Relaxed structures: Cmcm AgCuS(110) on I-42d CuInS2(110)

3 cells of AgCuS(110) on 2 of CuInS2(110), with [001] along [1-10]; the film is strained by −4.2% and −4.9% in the plane and +4.4% along its normal. The learned potential PET-MAD placed the film on the substrate, for up to three pairs of terminations. DFT then relaxed up to 6 Å on each side of the interface, with the rest of the substrate held and the rest of the film rigid, and the same atoms of each slab alone.

The strained slab of Cmcm AgCuS(110) alone (42 Ag, 42 Cu and 42 S atoms), relaxed in r2SCAN+rVV10:
126
Lattice="4.4591 6.3681 0 -9.0945 6.3681 0 0 0 38.4" pbc="T T F"
S -0.951 0.733 6.741
Cu -2.424 2.001 7.537
S -4.127 3.28 7.869
S -6.856 5.047 7.988
Ag 0.052 2.679 8.134
Cu -8.659 6.298 8.145
Ag 2.312 5.522 8.368
Ag -2.139 4.458 8.68
Cu -1.929 9.295 8.683
Ag -5.359 6.909 8.836
S -6.63 9.144 8.752
S -2.846 7.266 8.892
Ag 0.107 7.339 8.875
Ag -4.44 10.107 9.039
S 0.053 5.004 9.61
Cu -1.149 1.124 10.016
Cu -4.232 3.418 10.124
Cu -7.289 5.528 10.117
Cu 1.899 3.739 10.639
Cu -1.647 6.326 10.598
Cu -3.685 7.976 10.758
S -2.614 2.29 11.355
S -5.661 4.501 11.449
S -8.7 6.611 11.434
Ag -6.422 7.641 11.622
Ag -4.433 10.573 11.965
Ag -0.46 3.151 12.125
Ag 1.743 6.339 12.088
Ag -3.459 5.191 12.23
Ag -1.223 8.508 12.158
S 1.74 4.012 12.825
S -1.292 6.135 12.825
S -4.323 8.257 12.825
Cu -2.652 2.336 13.648
Cu -5.683 4.459 13.648
Cu -8.715 6.582 13.648
Cu 0.217 5.072 14.135
Cu -2.815 7.194 14.135
Cu -5.846 9.317 14.135
S -1.139 1.267 14.957
S -4.17 3.39 14.957
S -7.202 5.513 14.957
Ag 1.041 2.123 15.665
Ag -1.991 4.245 15.665
Ag 3.274 5.305 15.667
Ag -5.022 6.368 15.665
Ag 0.243 7.428 15.667
Ag -2.789 9.551 15.667
S 0.192 5.096 16.37
S -2.84 7.219 16.37
S -5.871 9.341 16.37
Cu -1.168 1.298 17.192
Cu -4.2 3.42 17.192
Cu -7.231 5.543 17.192
Cu 1.7 4.033 17.679
Cu -1.331 6.156 17.679
Cu -4.363 8.278 17.679
S -2.687 2.351 18.501
S -5.719 4.474 18.501
S -8.75 6.597 18.501
Ag -0.507 3.207 19.209
Ag -3.539 5.329 19.209
Ag 1.726 6.389 19.211
Ag -6.57 7.452 19.209
Ag -1.305 8.512 19.211
Ag -4.337 10.635 19.211
S 1.675 4.057 19.914
S -1.357 6.18 19.914
S -4.388 8.303 19.914
Cu -2.716 2.382 20.736
Cu -5.748 4.504 20.736
Cu -8.779 6.627 20.736
Cu 0.152 5.117 21.223
Cu -2.879 7.24 21.223
Cu -5.911 9.362 21.223
S -1.204 1.313 22.045
S -4.235 3.435 22.045
S -7.267 5.558 22.045
Ag 0.976 2.168 22.753
Ag -2.055 4.291 22.753
Ag 3.21 5.351 22.755
Ag -5.087 6.413 22.753
Ag 0.178 7.473 22.755
Ag -2.853 9.596 22.755
S 0.127 5.141 23.458
S -2.905 7.264 23.458
S -5.936 9.387 23.458
Cu -1.233 1.343 24.28
Cu -4.264 3.466 24.28
Cu -7.296 5.588 24.28
Cu 1.636 4.078 24.767
Cu -1.396 6.201 24.767
Cu -4.428 8.324 24.767
S -2.752 2.397 25.589
S -5.783 4.519 25.589
S -8.815 6.642 25.589
Ag -0.535 3.14 26.379
Ag -3.567 5.263 26.379
Ag 1.799 6.434 26.405
Ag -6.598 7.386 26.379
Ag -1.232 8.556 26.405
Ag -4.264 10.679 26.405
S 1.642 4.066 27.011
S -1.389 6.189 27.011
S -4.421 8.312 27.011
Cu 0.131 0.388 27.78
Cu -2.901 2.51 27.78
Cu -5.932 4.633 27.78
Cu 0.135 5.122 28.291
Cu -2.896 7.245 28.291
Cu -5.928 9.368 28.291
S -1.319 1.405 29.197
S -4.35 3.528 29.197
S -7.382 5.651 29.197
Ag 0.977 2.003 29.794
Ag -2.055 4.125 29.794
Ag 3.339 5.417 29.793
Ag -5.086 6.248 29.794
Ag 0.307 7.54 29.793
Ag -2.724 9.663 29.793
S 0.027 5.216 30.545
S -3.004 7.338 30.545
S -6.036 9.461 30.545
Cu 1.516 4.115 31.464
Cu -1.516 6.238 31.464
Cu -4.547 8.361 31.464
